Relaxed structures: Cmcm TiSi2(010) on Fm-3m SrO(100)

1 cell of TiSi2(010) on 1 of SrO(100), with [001] along [011]; the film is strained by +3.4% and +2.2% in the plane and −1.3% along its normal. The learned potential PET-MAD placed the film on the substrate, for up to three pairs of terminations. DFT then relaxed up to 6 Å on each side of the interface, with the rest of the substrate held and the rest of the film rigid, and the same atoms of each slab alone.

The interface (7 O, 8 Si, 7 Sr and 4 Ti atoms), relaxed in r2SCAN+rVV10:
26
Lattice="3.6408 0 0 0 3.6408 0 0 0 43.2" pbc="T T F"
Sr 3.64 0 7.124
O 1.819 1.816 7.195
O 3.639 0.001 9.675
Sr 1.821 1.822 9.674
Sr 0 0 12.256
O 1.82 1.82 12.256
O 0 0 14.83
Sr 1.82 1.82 14.83
Sr 0 0 17.404
O 1.82 1.82 17.404
Sr 1.824 1.819 19.965
O 0.004 3.64 19.953
Sr 0.008 3.639 22.493
O 1.829 1.818 22.676
Ti 1.83 1.818 24.785
Si 0.011 3.638 25.383
Si 1.831 3.638 26.929
Ti 0.011 1.818 27.541
Si 1.832 1.818 29.494
Si 0.012 3.638 29.508
Ti 1.833 3.639 31.456
Si 0.012 1.818 32.04
Si 1.83 1.817 33.655
Ti 0.011 3.637 34.105
Si 0.012 1.822 36.116
Si 1.829 3.637 36.096

The strained slab of Cmcm TiSi2(010) alone (8 Si and 4 Ti atoms), relaxed in r2SCAN+rVV10:
12
Lattice="3.6408 0 0 0 3.6408 0 0 0 25.6" pbc="T T F"
Ti 1.837 1.816 7.254
Si 0.016 3.636 7.376
Si 1.837 3.636 9.119
Ti 0.017 1.816 9.739
Si 1.837 1.816 11.698
Si 0.016 3.636 11.713
Ti 1.837 3.636 13.659
Si 0.016 1.816 14.242
Si 1.835 1.815 15.857
Ti 0.015 3.634 16.307
Si 0.016 1.82 18.319
Si 1.833 3.634 18.298

The interface (7 O, 8 Si, 7 Sr and 4 Ti atoms), relaxed in r2SCAN+rVV10:
26
Lattice="3.6408 0 0 0 3.6408 0 0 0 43.2" pbc="T T F"
Sr 3.64 0 6.856
O 1.819 1.816 6.927
O 3.639 0.001 9.407
Sr 1.821 1.822 9.406
Sr 0 0 11.987
O 1.82 1.82 11.987
O 0 0 14.562
Sr 1.82 1.82 14.562
Sr 0 0 17.136
O 1.82 1.82 17.136
Sr 1.823 1.819 19.697
O 0.003 3.64 19.712
O 1.826 1.819 22.267
Sr 0.005 3.639 22.275
Si 1.827 1.819 24.213
Ti 0.007 3.64 25.281
Si 0.008 1.819 27.194
Si 1.828 3.64 27.195
Ti 1.828 1.82 29.186
Si 0.008 3.64 29.737
Si 1.828 3.639 31.296
Ti 0.008 1.817 31.845
Si 1.832 1.823 33.838
Si 0.009 0.002 33.855
Ti 1.827 3.638 35.804
Si 0.008 1.816 36.318

The strained slab of Cmcm TiSi2(010) alone (8 Si and 4 Ti atoms), relaxed in r2SCAN+rVV10:
12
Lattice="3.6408 0 0 0 3.6408 0 0 0 25.6" pbc="T T F"
Si 1.829 1.821 7.075
Ti 0.009 0.001 7.507
Si 1.829 0.001 9.461
Si 0.009 1.821 9.456
Ti 1.829 1.822 11.442
Si 0.009 0.001 12.02
Si 1.829 3.64 13.579
Ti 0.009 1.819 14.128
Si 0.01 0.004 16.139
Si 1.833 1.825 16.121
Ti 1.829 3.639 18.088
Si 0.009 1.817 18.601
